Relaxed structures from a DFT study of Al substituting for Ni at the asymmetric 52.2° grain boundary (3 -4 0)/(2 -11 10) (Σ75) in CsCl-type NiAl

They can include metastable forms and reference structures, such as a clean host or a free molecule. Learned potentials proposed many of the starting structures, and made any amorphous part.

The guest in the perfect crystal (Al73Ni71), relaxed in r2SCAN:
144
Lattice="12.8071 0 0 6.4036 11.455 0 2.5614 -5.7275 11.5264" pbc="T T T"
Ni 6.405 0.013 0.002
Ni 6.403 2.877 0.003
Ni 12.81 2.854 0.001
Ni 12.809 5.719 0.002
Ni 6.405 5.797 0.002
Al 6.405 8.593 0.002
Ni 12.809 8.593 0.002
Ni 6.406 11.39 0.002
Al 1.923 1.436 0.642
Al 8.322 1.445 0.646
Al 8.326 4.296 0.643
Al 14.726 4.287 0.645
Al 14.726 7.161 0.645
Al 14.727 10.025 0.645
Al 8.421 7.093 0.673
Al 8.42 10.094 0.673
Ni 3.888 0.036 1.293
Ni 10.235 0.018 1.289
Ni 3.848 2.87 1.284
Ni 10.253 2.861 1.283
Ni 10.293 5.698 1.293
Ni 16.638 5.712 1.288
Ni 10.27 8.595 1.288
Ni 16.711 8.591 1.253
Al 5.781 1.449 1.931
Al 12.171 1.435 1.921
Al 5.767 4.296 1.925
Al 12.186 4.283 1.927
Al 12.18 7.159 1.922
Al 12.18 10.032 1.923
Al 5.736 7.089 2.014
Al 18.542 10.093 2.013
Ni 7.656 8.593 2.503
Ni 7.698 0.005 2.565
Ni 14.096 0.014 2.575
Ni 7.689 2.877 2.569
Ni 14.093 2.854 2.565
Ni 7.696 5.717 2.578
Ni 14.1 5.726 2.562
Ni 14.095 8.594 2.563
Al 3.207 -1.428 3.206
Al 9.606 -1.432 3.202
Al 3.211 1.439 3.211
Al 9.605 1.443 3.209
Al 9.615 4.292 3.209
Al 16.008 4.289 3.211
Al 9.611 7.164 3.204
Al 16.008 7.159 3.204
Ni 5.132 0.011 3.843
Ni 11.533 2.862 3.849
Ni 11.537 5.723 3.835
Ni 11.531 8.599 3.832
Ni 11.517 0.033 3.88
Ni 5.128 2.869 3.857
Ni 17.92 5.697 3.888
Ni 17.929 8.588 3.856
Al 7.048 -1.427 4.482
Al 13.452 -1.432 4.484
Al 7.05 1.436 4.487
Al 13.452 1.438 4.493
Al 7.049 4.294 4.494
Al 13.454 4.295 4.485
Al 7.05 7.161 4.485
Al 13.451 7.16 4.48
Ni 8.971 0.003 5.125
Ni 15.366 0 5.125
Ni 8.968 2.87 5.136
Ni 15.37 2.863 5.135
Ni 8.968 5.734 5.119
Ni 15.37 5.726 5.131
Ni 8.965 8.597 5.118
Ni 15.371 8.589 5.116
Al 10.894 7.172 5.744
Al 4.485 -1.427 5.759
Al 10.889 -1.44 5.756
Al 4.483 1.431 5.771
Al 10.887 1.444 5.773
Al 10.892 4.301 5.758
Al 17.285 4.287 5.786
Al 17.287 7.158 5.773
Ni 6.406 -2.859 6.396
Ni 12.807 -2.865 6.395
Ni 6.409 0.004 6.405
Ni 12.804 0.001 6.404
Ni 6.407 2.862 6.412
Ni 12.808 2.87 6.413
Ni 12.809 5.733 6.399
Ni 19.211 5.725 6.412
Al 8.323 -1.434 7.037
Al 14.725 -1.432 7.043
Al 8.323 1.436 7.046
Al 14.727 1.43 7.048
Al 8.322 4.298 7.045
Al 8.322 7.165 7.036
Al 14.725 7.164 7.045
Al 14.728 4.299 7.05
Ni 10.259 5.761 7.642
Ni 3.84 -2.865 7.674
Ni 10.242 -2.858 7.681
Ni 10.258 -0.029 7.651
Ni 16.644 -0.007 7.687
Ni 10.25 2.871 7.674
Ni 16.647 2.861 7.698
Ni 16.642 5.736 7.695
Al 5.757 -1.435 8.319
Al 12.171 -1.439 8.321
Al 5.761 1.432 8.324
Al 12.169 1.436 8.328
Al 12.17 4.3 8.326
Al 18.567 4.295 8.326
Al 12.171 7.17 8.318
Al 18.564 7.167 8.322
Ni 14.086 -2.873 8.962
Ni 7.682 -2.849 8.964
Ni 7.679 -0.011 8.955
Ni 14.077 -0.001 8.965
Ni 7.715 2.866 9.028
Ni 14.084 2.865 8.967
Ni 14.079 5.733 8.968
Ni 20.483 5.742 8.952
Al 9.637 1.366 9.517
Al 9.636 4.369 9.516
Al 3.201 -4.292 9.605
Al 9.59 -4.279 9.603
Al 9.604 -1.431 9.609
Al 15.994 -1.444 9.599
Al 15.999 1.428 9.607
Al 15.999 4.3 9.608
Ni 5.119 -2.866 10.246
Ni 11.522 -2.857 10.247
Ni 11.54 -0.014 10.241
Ni 17.887 -0.031 10.237
Ni 17.909 2.864 10.242
Ni 11.541 5.747 10.242
Ni 17.886 5.762 10.237
Ni 11.468 2.868 10.277
Al 7.049 -4.283 10.885
Al 13.449 -4.292 10.887
Al 7.045 -1.432 10.888
Al 13.453 -1.441 10.885
Al 6.951 1.365 10.857
Al 13.452 1.434 10.885
Al 13.453 4.298 10.885
Al 19.758 4.366 10.857
